Relaxed structures from a DFT study of the reaction Y-O-H* + HfCl4 → Y-O-HfCl3* + HCl (next cycle's ligand exchange; following O-H* + YCp3 → O-Y(C5H5)2* + CpH and then O-Y(C5H5)2* + H2O → O-Y(C5H5)(OH)* + CpH and then O-Y(C5H5)(OH)* + H2O → O-Y(OH)2* + CpH; the grafted Y is bonded to three O and one OH of the surface) on α-cristobalite SiO2(101) with 4.9 single silanols per nm²

They can include metastable forms and reference structures, such as a clean host or a free molecule. Learned potentials proposed many of the starting structures, and made any amorphous part.

A slab (Cl4H17HfO66Si32Y), relaxed in r2SCAN+rVV10 with the first 40 atoms held:
121
Lattice="12.8567 0 0 -2.0524 12.6918 0 0 0 27.5" pbc="T T F"
H 7.08 2.814 6
H 3.353 5.987 6
H -0.375 9.16 6
H 8.755 12.333 6
H 1.73 0.184 6.474
H 10.859 3.357 6.474
H 7.132 6.53 6.474
H 3.405 9.703 6.474
O 5.86 1.102 7.332
O 2.133 4.275 7.332
O 11.262 7.448 7.332
O 7.535 10.621 7.332
Si 6.589 2.542 7.355
Si 2.862 5.715 7.355
Si -0.866 8.888 7.355
Si 8.264 12.061 7.355
Si 2.254 0.294 7.843
O 9.266 0.518 7.774
Si 11.383 3.467 7.843
O 5.539 3.691 7.774
Si 7.656 6.64 7.843
O 1.812 6.864 7.774
Si 3.929 9.813 7.843
O 10.942 10.037 7.774
O 0 2.816 7.898
O 9.129 5.989 7.898
O 5.402 9.162 7.898
O 1.675 12.335 7.898
Si 5.232 0.017 8.345
O 2.383 1.84 8.29
Si 1.505 3.19 8.345
O 11.512 5.013 8.29
Si 10.634 6.363 8.345
O 7.785 8.186 8.29
Si 6.907 9.536 8.345
O 4.058 11.358 8.29
O 7.806 2.577 8.414
O 4.078 5.75 8.414
O 0.351 8.923 8.414
O 9.48 12.096 8.414
Si 9.107 1.724 8.838
O 10.409 2.677 8.866
Si 5.375 4.892 8.851
O 6.682 5.843 8.864
Si 1.653 8.066 8.853
O 2.955 9.021 8.862
Si 10.776 11.238 8.853
O -0.776 12.191 8.866
O 5.293 0.646 9.83
O 1.52 3.795 9.837
O 10.673 6.957 9.847
O 6.908 10.186 9.828
O 8.916 1.139 10.325
O 5.155 4.319 10.342
O 10.533 10.683 10.35
O 1.486 7.488 10.352
O 5.601 8.411 11.229
O 1.75 11.658 11.167
Si 4.584 0.376 11.253
Si 0.921 3.566 11.312
O 9.253 5.303 11.332
Si 10.055 6.707 11.313
Si 6.309 9.861 11.288
O 0.115 2.155 11.363
O 3.601 1.602 11.592
O -0.105 4.77 11.642
O 9.039 7.915 11.646
O 5.223 10.983 11.732
Si 9.426 1.308 11.845
Si 5.697 4.461 11.859
Si 2.005 7.719 11.871
Si 11.092 10.815 11.864
O 10.891 0.662 12.04
O 7.169 3.801 11.975
O -0.3 10.165 11.956
O 3.475 7.089 12.091
O 2.105 9.279 12.248
O 9.553 2.853 12.297
O 5.838 6.012 12.296
Si 1.214 10.633 12.324
O -1.64 12.368 12.323
O 5.73 0.323 12.419
Si 12.419 1.041 12.392
O 2.106 3.597 12.399
Si 8.678 4.212 12.375
O 11.221 6.715 12.435
Si 5.027 7.407 12.375
O 7.495 9.92 12.384
O 8.356 0.511 12.747
Si 5.041 12.22 12.747
Si 3.398 2.691 12.799
O 4.7 3.67 12.845
Si -0.274 5.908 12.78
O 0.97 6.934 12.84
Si 8.799 9.048 12.777
O 10.08 10.033 12.858
O 1.323 11.345 13.739
O 5.217 8.12 13.827
O -0.256 1.576 13.939
O 8.791 4.879 13.856
H 12.385 2.499 14.126
O 3.186 1.953 14.183
O -0.413 5.144 14.214
H 6.1 8.091 14.218
O 8.441 8.349 14.201
O 4.896 11.649 14.303
H 8.842 7.495 14.39
H 5.119 10.713 14.426
H 8.759 4.272 14.604
H 0.125 5.475 14.935
Y 3.588 0.144 15.147
H 0.779 0.818 15.119
H 5.794 1.944 15.081
O 5.612 1.099 15.504
Cl 8.641 1.677 15.643
O 1.33 0.307 15.763
H -1.31 12.356 16.168
Hf 7.105 0.024 16.446
Cl 6.502 10.837 16.684
Cl 2.958 11.295 16.888
Cl 7.032 0.833 18.629

A slab (H17O66Si32Y), relaxed in r2SCAN+rVV10 with the first 40 atoms held:
116
Lattice="12.8567 0 0 -2.0524 12.6918 0 0 0 27.5" pbc="T T F"
H 7.08 2.814 6
H 3.353 5.987 6
H -0.375 9.16 6
H 8.755 12.333 6
H 1.73 0.184 6.474
H 10.859 3.357 6.474
H 7.132 6.53 6.474
H 3.405 9.703 6.474
O 5.86 1.102 7.332
O 2.133 4.275 7.332
O 11.262 7.448 7.332
O 7.535 10.621 7.332
Si 6.589 2.542 7.355
Si 2.862 5.715 7.355
Si -0.866 8.888 7.355
Si 8.264 12.061 7.355
Si 2.254 0.294 7.843
O 9.266 0.518 7.774
Si 11.383 3.467 7.843
O 5.539 3.691 7.774
Si 7.656 6.64 7.843
O 1.812 6.864 7.774
Si 3.929 9.813 7.843
O 10.942 10.037 7.774
O 0 2.816 7.898
O 9.129 5.989 7.898
O 5.402 9.162 7.898
O 1.675 12.335 7.898
Si 5.232 0.017 8.345
O 2.383 1.84 8.29
Si 1.505 3.19 8.345
O 11.512 5.013 8.29
Si 10.634 6.363 8.345
O 7.785 8.186 8.29
Si 6.907 9.536 8.345
O 4.058 11.358 8.29
O 7.806 2.577 8.414
O 4.078 5.75 8.414
O 0.351 8.923 8.414
O 9.48 12.096 8.414
Si 9.102 1.72 8.847
Si 5.377 4.893 8.847
O 10.408 2.672 8.867
O 6.683 5.845 8.864
Si 1.651 8.064 8.856
O 2.954 9.018 8.863
Si 10.777 11.239 8.851
O -0.777 12.193 8.866
O 5.265 0.64 9.832
O 1.554 3.797 9.838
O 10.672 6.984 9.835
O 6.93 10.187 9.822
O 8.881 1.156 10.343
O 5.176 4.317 10.337
O 1.464 7.482 10.351
O 10.543 10.687 10.352
O 5.533 8.491 11.237
Si 4.6 0.402 11.286
O 0.082 2.176 11.301
Si 0.927 3.568 11.3
O 9.258 5.319 11.296
Si 10.04 6.738 11.291
Si 6.286 9.922 11.274
O 1.752 11.686 11.264
O 3.623 1.639 11.621
O -0.084 4.792 11.607
O 9.018 7.936 11.632
O 5.255 11.104 11.648
Si 9.388 1.328 11.865
Si 5.675 4.516 11.86
Si 1.975 7.702 11.876
Si 11.086 10.841 11.869
O 10.861 0.683 12.024
O 7.146 3.856 12.048
O -0.309 10.202 12.003
O 3.448 7.073 12.078
O 5.845 6.079 12.241
Si 12.387 1.079 12.344
O 9.531 2.885 12.296
O 2.079 9.26 12.252
O -1.673 12.403 12.319
O 5.766 0.389 12.417
O 2.053 3.543 12.447
Si 8.674 4.253 12.354
O 11.201 6.741 12.417
Si 4.988 7.447 12.356
O 7.468 9.939 12.381
Si 1.217 10.631 12.394
O 8.357 0.565 12.839
Si 3.41 2.714 12.838
O 4.643 3.78 12.839
Si -0.308 5.904 12.761
O 0.95 6.904 12.848
Si 8.778 9.077 12.756
Si 5.046 12.239 12.789
O 10.054 10.065 12.853
O 8.861 4.966 13.827
O 5.15 8.117 13.831
O 1.34 11.254 13.846
O 12.545 1.664 13.88
H -0.27 2.621 14.01
O 3.279 1.992 14.24
O -0.536 5.127 14.181
H 6.053 8.224 14.157
O 8.442 8.366 14.187
H 8.788 7.475 14.304
H 4.536 10.702 14.327
O 4.9 11.591 14.266
H 8.375 4.56 14.549
H 11.418 5.173 14.51
H 0.5 0.749 15.004
Y 3.329 0.136 15.234
O 1.027 0.174 15.619
H -1.6 12.143 15.885
O 2.231 12.588 17.003
H 2.823 12.447 17.737

A slab (Cl3H16HfO66Si32Y), relaxed in r2SCAN+rVV10 with the first 40 atoms held:
119
Lattice="12.8567 0 0 -2.0524 12.6918 0 0 0 27.5" pbc="T T F"
H 7.08 2.814 6
H 3.353 5.987 6
H -0.375 9.16 6
H 8.755 12.333 6
H 1.73 0.184 6.474
H 10.859 3.357 6.474
H 7.132 6.53 6.474
H 3.405 9.703 6.474
O 5.86 1.102 7.332
O 2.133 4.275 7.332
O 11.262 7.448 7.332
O 7.535 10.621 7.332
Si 6.589 2.542 7.355
Si 2.862 5.715 7.355
Si -0.866 8.888 7.355
Si 8.264 12.061 7.355
Si 2.254 0.294 7.843
O 9.266 0.518 7.774
Si 11.383 3.467 7.843
O 5.539 3.691 7.774
Si 7.656 6.64 7.843
O 1.812 6.864 7.774
Si 3.929 9.813 7.843
O 10.942 10.037 7.774
O 0 2.816 7.898
O 9.129 5.989 7.898
O 5.402 9.162 7.898
O 1.675 12.335 7.898
Si 5.232 0.017 8.345
O 2.383 1.84 8.29
Si 1.505 3.19 8.345
O 11.512 5.013 8.29
Si 10.634 6.363 8.345
O 7.785 8.186 8.29
Si 6.907 9.536 8.345
O 4.058 11.358 8.29
O 7.806 2.577 8.414
O 4.078 5.75 8.414
O 0.351 8.923 8.414
O 9.48 12.096 8.414
Si 9.108 1.722 8.845
Si 5.38 4.894 8.848
O 10.408 2.676 8.864
O 6.679 5.853 8.861
Si 1.649 8.063 8.854
O 2.952 9.02 8.863
Si 10.777 11.236 8.853
O -0.775 12.19 8.864
O 5.291 0.629 9.839
O 1.529 3.789 9.849
O 10.656 7.017 9.817
O 6.879 10.188 9.829
O 8.923 1.146 10.343
O 5.211 4.302 10.334
O 1.455 7.466 10.34
O 10.546 10.658 10.341
Si 4.5 0.427 11.223
O 9.164 5.375 11.214
O 1.665 11.714 11.217
O 0.032 2.163 11.273
Si 0.867 3.555 11.302
Si 9.973 6.778 11.252
O 5.423 8.567 11.289
Si 6.235 9.959 11.289
O 3.566 1.701 11.502
O -0.125 4.792 11.624
O 8.962 7.991 11.586
O 5.231 11.183 11.676
Si 9.4 1.403 11.866
Si 5.663 4.553 11.868
Si 1.925 7.713 11.873
Si 11.051 10.846 11.87
O 3.387 7.081 12.13
O -0.348 10.203 12.059
O 10.833 0.74 12.166
O 9.532 2.968 12.218
O 7.131 3.932 12.152
O 5.795 6.127 12.193
O 2.045 9.284 12.195
O -1.687 12.414 12.247
Si 12.393 1.097 12.394
Si 8.676 4.333 12.361
O 11.13 6.767 12.38
Si 4.926 7.474 12.392
O 7.415 9.98 12.394
Si 1.184 10.646 12.377
O 5.613 0.414 12.455
O 1.987 3.516 12.473
Si -0.389 5.932 12.744
Si 8.727 9.098 12.747
Si 4.994 12.359 12.739
O 8.278 0.691 12.806
Si 3.378 2.722 12.778
O 4.59 3.806 12.802
O 0.864 6.948 12.831
O 10 10.088 12.843
O 8.923 5.008 13.823
O 1.407 11.291 13.808
O -0.248 1.733 13.878
O 5.117 8.076 13.883
O 3.361 1.878 14.127
H 9.834 4.975 14.149
H 0.646 1.67 14.234
O -0.754 5.24 14.175
H 6.02 8.146 14.218
O 8.375 8.365 14.156
H 8.714 7.474 14.296
O 4.608 11.862 14.256
H -0.288 4.432 14.412
Y 4.471 0.195 14.791
H 5.262 11.585 14.92
H 0.632 11.113 15.941
O 0.995 11.887 16.39
O 5.599 0.557 16.625
Cl 6.137 11.198 16.977
H 1.296 11.62 17.272
Hf 4.453 12.498 18.022
Cl 2.825 11.12 19.038
Cl 7.343 1.469 19.423

A slab (Cl3H16HfO66Si32Y), relaxed in r2SCAN+rVV10 with the first 40 atoms held:
119
Lattice="12.8567 0 0 -2.0524 12.6918 0 0 0 27.5" pbc="T T F"
H 7.08 2.814 6
H 3.353 5.987 6
H -0.375 9.16 6
H 8.755 12.333 6
H 1.73 0.184 6.474
H 10.859 3.357 6.474
H 7.132 6.53 6.474
H 3.405 9.703 6.474
O 5.86 1.102 7.332
O 2.133 4.275 7.332
O 11.262 7.448 7.332
O 7.535 10.621 7.332
Si 6.589 2.542 7.355
Si 2.862 5.715 7.355
Si -0.866 8.888 7.355
Si 8.264 12.061 7.355
Si 2.254 0.294 7.843
O 9.266 0.518 7.774
Si 11.383 3.467 7.843
O 5.539 3.691 7.774
Si 7.656 6.64 7.843
O 1.812 6.864 7.774
Si 3.929 9.813 7.843
O 10.942 10.037 7.774
O 0 2.816 7.898
O 9.129 5.989 7.898
O 5.402 9.162 7.898
O 1.675 12.335 7.898
Si 5.232 0.017 8.345
O 2.383 1.84 8.29
Si 1.505 3.19 8.345
O 11.512 5.013 8.29
Si 10.634 6.363 8.345
O 7.785 8.186 8.29
Si 6.907 9.536 8.345
O 4.058 11.358 8.29
O 7.806 2.577 8.414
O 4.078 5.75 8.414
O 0.351 8.923 8.414
O 9.48 12.096 8.414
Si 9.107 1.723 8.848
Si 5.376 4.895 8.838
O 10.409 2.675 8.865
O 6.681 5.847 8.863
Si 1.651 8.063 8.851
O 2.951 9.022 8.861
Si 10.776 11.236 8.856
O -0.776 12.19 8.864
O 5.309 0.626 9.839
O 10.683 6.987 9.831
O 6.884 10.197 9.828
O 1.521 3.77 9.855
O 5.157 4.295 10.31
O 1.48 7.448 10.331
O 10.536 10.673 10.349
O 8.917 1.172 10.356
Si 4.52 0.419 11.223
O 1.663 11.718 11.193
Si 0.907 3.545 11.331
O 9.252 5.323 11.264
Si 10.042 6.735 11.284
O 5.481 8.526 11.262
Si 6.267 9.932 11.294
O 0.064 2.157 11.362
O 3.604 1.701 11.509
O 9.006 7.93 11.604
O -0.094 4.775 11.656
O 5.242 11.12 11.732
Si 5.687 4.521 11.816
Si 1.983 7.716 11.85
Si 9.408 1.371 11.884
Si 11.065 10.82 11.875
O 7.148 3.84 11.973
O -0.328 10.172 12.002
O 10.85 0.702 12.125
O 3.441 7.07 12.107
O 2.1 9.291 12.14
O 5.863 6.089 12.157
O 9.527 2.92 12.328
Si 8.654 4.283 12.344
Si 1.197 10.625 12.335
O -1.686 12.375 12.314
Si 12.401 1.062 12.44
O 11.198 6.737 12.414
Si 4.989 7.434 12.364
O 7.459 9.936 12.386
O 5.622 0.367 12.461
O 2.052 3.534 12.469
O 8.301 0.627 12.814
Si 3.432 2.73 12.782
O 4.645 3.812 12.803
Si -0.298 5.927 12.768
O 0.926 6.978 12.829
Si 8.763 9.047 12.751
Si 4.996 12.321 12.767
O 10.037 10.033 12.85
O 8.752 5.055 13.78
O 1.398 11.247 13.777
O 5.198 8.023 13.86
O -0.217 1.592 13.963
O 3.455 1.904 14.133
H -0.32 2.535 14.133
O -0.442 5.144 14.19
H 8.703 7.384 14.231
H 6.109 8.092 14.174
O 8.412 8.301 14.157
O 4.611 11.866 14.306
H 8.447 4.56 14.548
Y 4.36 0.128 14.801
H 5.288 11.571 14.932
H -0.383 5.662 14.995
H 1.611 0.493 15.47
Cl 7.125 2.68 15.489
O 2.301 0.127 16.045
O 5.294 0.316 16.774
H 2.293 0.667 16.841
Cl 6.492 12.109 16.954
Hf 6.892 1.085 17.219
Cl 6.758 2.011 19.357

A slab (Cl3H16HfO66Si32Y), relaxed in r2SCAN+rVV10 with the first 40 atoms held:
119
Lattice="12.8567 0 0 -2.0524 12.6918 0 0 0 27.5" pbc="T T F"
H 7.08 2.814 6
H 3.353 5.987 6
H -0.375 9.16 6
H 8.755 12.333 6
H 1.73 0.184 6.474
H 10.859 3.357 6.474
H 7.132 6.53 6.474
H 3.405 9.703 6.474
O 5.86 1.102 7.332
O 2.133 4.275 7.332
O 11.262 7.448 7.332
O 7.535 10.621 7.332
Si 6.589 2.542 7.355
Si 2.862 5.715 7.355
Si -0.866 8.888 7.355
Si 8.264 12.061 7.355
Si 2.254 0.294 7.843
O 9.266 0.518 7.774
Si 11.383 3.467 7.843
O 5.539 3.691 7.774
Si 7.656 6.64 7.843
O 1.812 6.864 7.774
Si 3.929 9.813 7.843
O 10.942 10.037 7.774
O 0 2.816 7.898
O 9.129 5.989 7.898
O 5.402 9.162 7.898
O 1.675 12.335 7.898
Si 5.232 0.017 8.345
O 2.383 1.84 8.29
Si 1.505 3.19 8.345
O 11.512 5.013 8.29
Si 10.634 6.363 8.345
O 7.785 8.186 8.29
Si 6.907 9.536 8.345
O 4.058 11.358 8.29
O 7.806 2.577 8.414
O 4.078 5.75 8.414
O 0.351 8.923 8.414
O 9.48 12.096 8.414
Si 9.105 1.722 8.84
Si 5.382 4.895 8.845
O 10.409 2.672 8.866
O 6.679 5.855 8.86
Si 1.65 8.062 8.854
O 2.951 9.021 8.861
Si 10.777 11.236 8.853
O -0.776 12.192 8.864
O 5.29 0.633 9.838
O 10.662 7.017 9.818
O 6.885 10.198 9.825
O 1.531 3.764 9.861
O 8.889 1.137 10.329
O 5.228 4.3 10.331
O 1.465 7.458 10.338
O 10.544 10.666 10.345
Si 4.511 0.435 11.229
O 9.219 5.349 11.223
O 1.662 11.729 11.221
Si 0.907 3.562 11.337
Si 10 6.766 11.261
O 5.438 8.566 11.27
Si 6.248 9.958 11.285
O 0.05 2.182 11.365
O 3.591 1.713 11.526
O -0.079 4.809 11.64
O 8.972 7.963 11.605
O 5.241 11.172 11.69
Si 9.403 1.37 11.839
Si 5.706 4.563 11.855
Si 1.953 7.717 11.865
Si 11.06 10.834 11.872
O -0.336 10.191 12.035
O 10.834 0.668 12.069
O 7.17 3.927 12.13
O 3.414 7.079 12.117
O 9.567 2.929 12.204
O 5.84 6.138 12.171
O 2.074 9.291 12.163
O -1.691 12.395 12.287
Si 12.37 1.069 12.401
Si 8.719 4.3 12.356
O 11.161 6.771 12.386
Si 4.954 7.473 12.377
O 7.43 9.969 12.386
Si 1.191 10.637 12.363
O 5.627 0.408 12.454
O 2.038 3.537 12.494
Si 5.001 12.353 12.746
O 8.296 0.675 12.808
Si 3.433 2.745 12.799
O 4.634 3.838 12.803
Si -0.352 5.95 12.756
O 0.896 6.969 12.841
Si 8.735 9.084 12.751
O 10.016 10.064 12.844
O 8.963 4.947 13.831
O 1.407 11.26 13.804
O 12.526 1.719 13.89
O 5.147 8.076 13.868
H 9.876 4.931 14.149
O 3.486 1.927 14.16
O -0.709 5.257 14.189
H 6.048 8.135 14.208
O 8.363 8.381 14.169
O 4.61 11.881 14.268
H -0.186 4.493 14.448
H 8.779 7.539 14.382
H 12.39 1.125 14.632
Y 4.434 0.101 14.808
H 5.231 11.482 14.904
H 2.313 1.402 15.73
O 2.463 0.535 16.143
Cl 6.152 10.904 16.805
O 3.221 12.564 16.797
H 2.595 0.676 17.086
Hf 4.455 12.015 18.046
Cl 7.369 1.222 19.091
Cl 3.388 10.589 19.551

A slab (Cl3H16HfO66Si32Y), relaxed in r2SCAN+rVV10 with the first 40 atoms held:
119
Lattice="12.8567 0 0 -2.0524 12.6918 0 0 0 27.5" pbc="T T F"
H 7.08 2.814 6
H 3.353 5.987 6
H -0.375 9.16 6
H 8.755 12.333 6
H 1.73 0.184 6.474
H 10.859 3.357 6.474
H 7.132 6.53 6.474
H 3.405 9.703 6.474
O 5.86 1.102 7.332
O 2.133 4.275 7.332
O 11.262 7.448 7.332
O 7.535 10.621 7.332
Si 6.589 2.542 7.355
Si 2.862 5.715 7.355
Si -0.866 8.888 7.355
Si 8.264 12.061 7.355
Si 2.254 0.294 7.843
O 9.266 0.518 7.774
Si 11.383 3.467 7.843
O 5.539 3.691 7.774
Si 7.656 6.64 7.843
O 1.812 6.864 7.774
Si 3.929 9.813 7.843
O 10.942 10.037 7.774
O 0 2.816 7.898
O 9.129 5.989 7.898
O 5.402 9.162 7.898
O 1.675 12.335 7.898
Si 5.232 0.017 8.345
O 2.383 1.84 8.29
Si 1.505 3.19 8.345
O 11.512 5.013 8.29
Si 10.634 6.363 8.345
O 7.785 8.186 8.29
Si 6.907 9.536 8.345
O 4.058 11.358 8.29
O 7.806 2.577 8.414
O 4.078 5.75 8.414
O 0.351 8.923 8.414
O 9.48 12.096 8.414
Si 9.106 1.722 8.845
O 10.408 2.677 8.866
Si 5.376 4.893 8.851
O 6.683 5.844 8.864
Si 1.651 8.066 8.856
O 2.956 9.017 8.862
Si 10.775 11.238 8.853
O -0.777 12.191 8.865
O 5.292 0.634 9.837
O 1.521 3.789 9.839
O 10.663 6.972 9.84
O 6.93 10.187 9.822
O 8.917 1.154 10.344
O 5.163 4.333 10.346
O 10.529 10.68 10.348
O 1.461 7.502 10.356
O 5.556 8.437 11.202
O 1.713 11.663 11.159
Si 4.565 0.372 11.256
Si 0.898 3.575 11.306
O 9.248 5.314 11.319
Si 10.028 6.733 11.297
Si 6.287 9.876 11.261
O 0.055 2.183 11.357
O 3.609 1.622 11.584
O -0.098 4.81 11.612
O 8.997 7.929 11.625
O 5.212 11.028 11.639
Si 9.395 1.328 11.877
Si 5.657 4.498 11.877
Si 1.958 7.73 11.885
Si 11.064 10.831 11.869
O 7.134 3.852 12.039
O -0.331 10.184 11.995
O 10.857 0.692 12.105
O 3.433 7.104 12.089
O 9.504 2.878 12.325
O 5.803 6.055 12.302
O 2.066 9.29 12.268
Si 1.187 10.657 12.342
O -1.679 12.388 12.311
O 5.699 0.288 12.438
Si 12.398 1.07 12.411
O 2.06 3.571 12.414
Si 8.655 4.251 12.377
O 11.185 6.754 12.428
Si 4.979 7.443 12.357
O 7.449 9.929 12.382
Si 5.031 12.207 12.721
O 8.31 0.538 12.778
Si 3.377 2.694 12.803
O 4.638 3.722 12.841
Si -0.321 5.919 12.769
O 0.93 6.932 12.848
Si 8.76 9.062 12.759
O 10.035 10.049 12.85
O 1.327 11.395 13.737
O 8.822 4.964 13.846
O 5.161 8.193 13.796
O -0.223 1.61 13.947
H -0.302 2.559 14.108
O 3.174 1.932 14.173
O -0.524 5.133 14.183
H 6.058 8.206 14.157
O 8.404 8.346 14.18
H 4.572 10.575 14.193
O 4.945 11.473 14.224
H 8.745 7.454 14.309
H 8.44 4.49 14.591
H 11.485 5.27 14.614
Y 3.637 0.18 15.18
H 0.835 0.841 15.151
O 1.365 0.339 15.817
Cl 9.034 0.486 15.904
O 5.576 0.88 15.851
H -1.305 12.436 16.252
Cl 3.101 10.548 16.399
Hf 4.789 12.356 16.38
Cl 4.885 12.487 18.726
